Relaxed structures: P213 RuSi(100) on Fddd RuAl2(111)

3 cells of RuSi(100) on 3 of RuAl2(111), with [010] along [1-10]; the film is strained by +4.9% and −3.7% in the plane and −0.4% along its normal. The learned potential PET-MAD placed the film on the substrate, for up to three pairs of terminations. DFT then relaxed up to 6 Å on each side of the interface, with the rest of the substrate held and the rest of the film rigid, and the same atoms of each slab alone.

The interface (72 Al, 96 Ru and 60 Si atoms), relaxed in r2SCAN+rVV10:
228
Lattice="4.6229 0 0 -1.0402 14.4912 0 0 0 57.6" pbc="T T F"
Al 2.683 2.941 6.554
Al 3.878 7.772 6.554
Al 0.449 12.602 6.554
Al 3.994 0.2 7.175
Al 0.566 5.03 7.175
Al 1.76 9.86 7.175
Ru 0.337 2.543 7.603
Ru 1.531 7.374 7.603
Ru 2.726 12.204 7.603
Ru 2.678 4.467 8.573
Ru 3.872 9.298 8.573
Ru 0.443 14.128 8.573
Al 2.66 1.862 8.824
Al 3.854 6.693 8.824
Al 0.426 11.523 8.824
Al 0.331 3.951 9.678
Al 1.525 8.782 9.678
Al 2.719 13.612 9.678
Al 0.369 1.378 10.048
Al 1.563 6.208 10.048
Al 2.757 11.038 10.048
Al 2.672 3.358 10.949
Al 3.866 8.188 10.949
Al 0.437 13.019 10.949
Ru 2.622 0.806 11.285
Ru 3.817 5.637 11.285
Ru 0.388 10.467 11.285
Ru 0.308 2.799 12.179
Ru 1.502 7.629 12.179
Ru 2.697 12.46 12.179
Al 0.254 0.249 12.47
Al 1.448 5.08 12.47
Al 2.642 9.91 12.47
Al 2.565 2.241 13.388
Al 3.759 7.071 13.388
Al 0.331 11.902 13.388
Al 3.791 4.501 13.726
Al 0.363 9.331 13.726
Al 1.557 14.161 13.726
Al 0.285 1.661 14.644
Al 1.48 6.492 14.644
Al 2.674 11.322 14.644
Ru 1.425 3.943 14.935
Ru 2.62 8.773 14.935
Ru -0.809 13.603 14.935
Ru 2.543 1.103 15.854
Ru 3.737 5.934 15.854
Ru 0.308 10.764 15.854
Al 3.682 3.385 16.145
Al 0.254 8.215 16.145
Al 1.448 13.045 16.145
Al 0.177 0.545 17.063
Al 1.371 5.376 17.063
Al 2.565 10.206 17.063
Al 1.403 2.805 17.4
Al 2.597 7.636 17.4
Al -0.832 12.466 17.4
Al 3.714 4.796 18.319
Al 0.285 9.627 18.319
Al 1.48 14.457 18.319
Ru 3.66 2.247 18.61
Ru 0.231 7.077 18.61
Ru 1.425 11.908 18.61
Ru 1.348 4.239 19.529
Ru 2.543 9.069 19.529
Ru -0.886 13.899 19.529
Al 1.294 1.689 19.819
Al 2.488 6.52 19.819
Al 3.682 11.35 19.819
Al 3.605 3.68 20.738
Al 0.177 8.511 20.738
Al 1.371 13.341 20.738
Al 3.637 1.11 21.075
Al 0.208 5.94 21.075
Al 1.403 10.771 21.075
Al 1.326 3.101 21.994
Al 2.52 7.931 21.994
Al -0.909 12.762 21.994
Ru 1.271 0.552 22.285
Ru 2.466 5.382 22.285
Ru 3.66 10.213 22.285
Ru 3.606 2.553 23.191
Ru 0.131 7.377 23.216
Ru 1.351 12.199 23.182
Al 3.532 0.011 23.494
Al 0.124 4.864 23.549
Al 1.272 9.644 23.506
Al 1.247 1.946 24.377
Al 2.345 6.792 24.413
Al 3.592 11.607 24.388
Al 0.211 13.876 24.695
Al 2.473 4.187 24.797
Al 3.601 9.028 24.804
Al 3.573 1.498 25.673
Al 1.287 11.093 25.657
Ru 0.152 3.694 25.874
Al 0.058 6.33 25.854
Ru 2.482 13.336 25.909
Ru 1.238 8.537 25.979
Ru 1.345 0.9 26.718
Ru 3.566 10.61 26.8
Ru 2.407 5.732 26.901
Al 0.145 12.94 27.146
Al 2.23 3.173 27.424
Al 3.255 8.217 27.47
Al 3.839 0.195 27.909
Al -0.199 4.643 27.998
Al 1.193 9.845 28.093
Si 2.362 12.101 28.278
Ru 0.245 6.912 28.832
Ru 0.337 2.317 29.083
Si 2.529 6.13 29.308
Ru -0.002 11.796 29.335
Si 2.611 1.487 29.471
Si -0.242 14.353 30.138
Ru 2.358 8.447 30.187
Si 0.065 9.435 30.232
Ru 2.063 13.52 30.227
Ru 2.712 3.766 30.295
Si 0.507 4.624 30.306
Ru 3.933 1.326 31.538
Ru 3.665 6.114 31.462
Ru 3.26 10.973 31.504
Si 1.189 7.059 31.633
Si 0.913 11.882 31.621
Si 1.472 2.257 31.664
Si 3.294 8.67 32.429
Si 3.642 3.84 32.508
Si 2.95 13.526 32.467
Ru 1.395 4.837 32.642
Ru 1.039 9.632 32.607
Ru 0.674 14.484 32.632
Ru 0.497 2.436 33.827
Ru 0.137 7.262 33.79
Ru -0.207 12.065 33.774
Si 2.978 1.461 33.966
Si 2.64 6.296 33.98
Si 2.266 11.11 33.974
Si 0.476 4.655 34.823
Si 0.129 9.486 34.823
Si -0.218 14.316 34.823
Ru 2.737 3.679 34.95
Ru 2.39 8.509 34.95
Ru 2.044 13.34 34.95
Ru 3.99 1.252 36.137
Ru 3.643 6.082 36.137
Ru 3.296 10.912 36.137
Si 1.501 2.22 36.313
Si 1.155 7.051 36.313
Si 0.808 11.881 36.313
Si 3.664 3.839 37.163
Si 3.317 8.669 37.163
Si 2.97 13.5 37.163
Ru 1.403 4.819 37.289
Ru 1.056 9.65 37.289
Ru 0.709 14.48 37.289
Ru 0.497 2.411 38.475
Ru 0.151 7.241 38.475
Ru -0.196 12.072 38.475
Si 2.984 1.447 38.653
Si 2.638 6.278 38.653
Si 2.291 11.108 38.653
Si 0.476 4.655 39.503
Si 0.129 9.486 39.503
Si -0.218 14.316 39.503
Ru 2.737 3.679 39.63
Ru 2.39 8.509 39.63
Ru 2.044 13.34 39.63
Ru 3.99 1.252 40.817
Ru 3.643 6.082 40.817
Ru 3.296 10.912 40.817
Si 1.501 2.22 40.993
Si 1.155 7.051 40.993
Si 0.808 11.881 40.993
Si 3.664 3.839 41.843
Si 3.317 8.669 41.843
Si 2.97 13.5 41.843
Ru 1.403 4.819 41.969
Ru 1.056 9.65 41.969
Ru 0.709 14.48 41.969
Ru 0.497 2.411 43.155
Ru 0.151 7.241 43.155
Ru -0.196 12.072 43.155
Si 2.984 1.447 43.333
Si 2.638 6.278 43.333
Si 2.291 11.108 43.333
Si 0.476 4.655 44.183
Si 0.129 9.486 44.183
Si -0.218 14.316 44.183
Ru 2.737 3.679 44.31
Ru 2.39 8.509 44.31
Ru 2.044 13.34 44.31
Ru 3.99 1.252 45.497
Ru 3.643 6.082 45.497
Ru 3.296 10.912 45.497
Si 1.501 2.22 45.674
Si 1.155 7.051 45.674
Si 0.808 11.881 45.674
Si 3.667 3.849 46.515
Si 3.32 8.68 46.515
Si 2.974 13.51 46.515
Ru 1.386 4.826 46.644
Ru 1.039 9.657 46.644
Ru 0.692 14.487 46.644
Ru 0.502 2.4 47.825
Ru 0.156 7.23 47.825
Ru -0.191 12.06 47.825
Si 2.988 1.44 48.017
Si 2.641 6.27 48.017
Si 2.294 11.101 48.017
Ru 2.775 3.689 48.872
Si 0.443 4.652 48.86
Ru 2.428 8.52 48.872
Si 0.097 9.483 48.86
Ru 2.082 13.35 48.872
Si -0.25 14.313 48.86
Ru 3.953 1.359 50.207
Ru 3.606 6.19 50.207
Ru 3.259 11.02 50.207
Si 1.584 2.163 50.395
Si 1.238 6.994 50.395
Si 0.891 11.824 50.395
Si 3.602 3.856 51.098
Ru 1.272 4.559 51.061
Si 3.255 8.687 51.098
Ru 0.925 9.389 51.061
Si 2.908 13.517 51.098
Ru 0.579 14.22 51.061

The strained slab of P213 RuSi(100) alone (60 Ru and 60 Si atoms), relaxed in r2SCAN+rVV10:
120
Lattice="4.6229 0 0 -1.0402 14.4912 0 0 0 35.84" pbc="T T F"
Ru 0.526 2.15 7.037
Ru 0.179 6.981 7.037
Ru -0.168 11.811 7.037
Si 2.803 1.386 7.102
Si 2.456 6.216 7.102
Si 2.11 11.047 7.102
Si 0.445 4.61 7.719
Si 0.098 9.44 7.719
Si -0.248 14.271 7.719
Ru 2.719 3.748 7.963
Ru 2.372 8.578 7.963
Ru 2.025 13.408 7.963
Ru 3.898 1.248 9.265
Si 1.48 2.195 9.272
Ru 3.552 6.078 9.265
Si 1.134 7.026 9.272
Ru 3.205 10.909 9.265
Si 0.787 11.856 9.272
Si 3.598 3.809 10.158
Si 3.252 8.639 10.158
Si 2.905 13.469 10.158
Ru 1.333 4.802 10.305
Ru 0.986 9.632 10.305
Ru 0.639 14.463 10.305
Ru 0.459 2.401 11.488
Ru 0.112 7.231 11.488
Ru -0.235 12.062 11.488
Si 2.924 1.437 11.646
Si 2.577 6.267 11.646
Si 2.23 11.098 11.646
Si 0.433 4.638 12.499
Si 0.086 9.469 12.499
Si -0.26 14.299 12.499
Ru 2.695 3.662 12.626
Ru 2.348 8.492 12.626
Ru 2.001 13.323 12.626
Ru 3.947 1.234 13.813
Ru 3.601 6.065 13.813
Ru 3.254 10.895 13.813
Si 1.459 2.204 13.989
Si 1.112 7.034 13.989
Si 0.765 11.864 13.989
Si 3.621 3.822 14.839
Si 3.275 8.652 14.839
Si 2.928 13.483 14.839
Ru 1.361 4.802 14.965
Ru 1.014 9.633 14.965
Ru 0.667 14.463 14.965
Ru 0.455 2.394 16.151
Ru 0.108 7.224 16.151
Ru -0.238 12.055 16.151
Si 2.942 1.43 16.329
Si 2.595 6.261 16.329
Si 2.248 11.091 16.329
Si 0.433 4.638 17.179
Si 0.086 9.469 17.179
Si -0.26 14.299 17.179
Ru 2.695 3.662 17.306
Ru 2.348 8.492 17.306
Ru 2.001 13.323 17.306
Ru 3.947 1.234 18.493
Ru 3.601 6.065 18.493
Ru 3.254 10.895 18.493
Si 1.459 2.204 18.67
Si 1.112 7.034 18.67
Si 0.765 11.864 18.67
Si 3.621 3.822 19.519
Si 3.275 8.652 19.519
Si 2.928 13.483 19.519
Ru 1.361 4.802 19.646
Ru 1.014 9.633 19.646
Ru 0.667 14.463 19.646
Ru 0.455 2.394 20.831
Ru 0.108 7.224 20.831
Ru -0.238 12.055 20.831
Si 2.942 1.43 21.009
Si 2.595 6.261 21.009
Si 2.248 11.091 21.009
Si 0.433 4.638 21.859
Si 0.086 9.469 21.859
Si -0.26 14.299 21.859
Ru 2.695 3.662 21.986
Ru 2.348 8.492 21.986
Ru 2.001 13.323 21.986
Ru 3.947 1.234 23.174
Ru 3.601 6.065 23.174
Ru 3.254 10.895 23.174
Si 1.459 2.204 23.35
Si 1.112 7.034 23.35
Si 0.765 11.864 23.35
Si 3.624 3.832 24.191
Si 3.278 8.663 24.191
Si 2.931 13.493 24.191
Ru 1.343 4.809 24.32
Ru 0.997 9.64 24.32
Ru 0.65 14.47 24.32
Ru 0.46 2.383 25.501
Ru 0.113 7.213 25.501
Ru -0.234 12.043 25.501
Si 2.945 1.423 25.693
Si 2.598 6.253 25.693
Si 2.252 11.084 25.693
Ru 2.732 3.672 26.548
Si 0.401 4.635 26.537
Ru 2.386 8.503 26.548
Si 0.054 9.466 26.537
Ru 2.039 13.333 26.548
Si -0.292 14.296 26.537
Ru 3.91 1.343 27.883
Ru 3.563 6.173 27.883
Ru 3.217 11.003 27.883
Si 1.542 2.146 28.071
Si 1.195 6.976 28.071
Si 0.848 11.807 28.071
Ru 1.23 4.542 28.737
Ru 0.883 9.372 28.737
Ru 0.536 14.203 28.737
Si 3.559 3.839 28.774
Si 3.212 8.67 28.774
Si 2.866 13.5 28.774
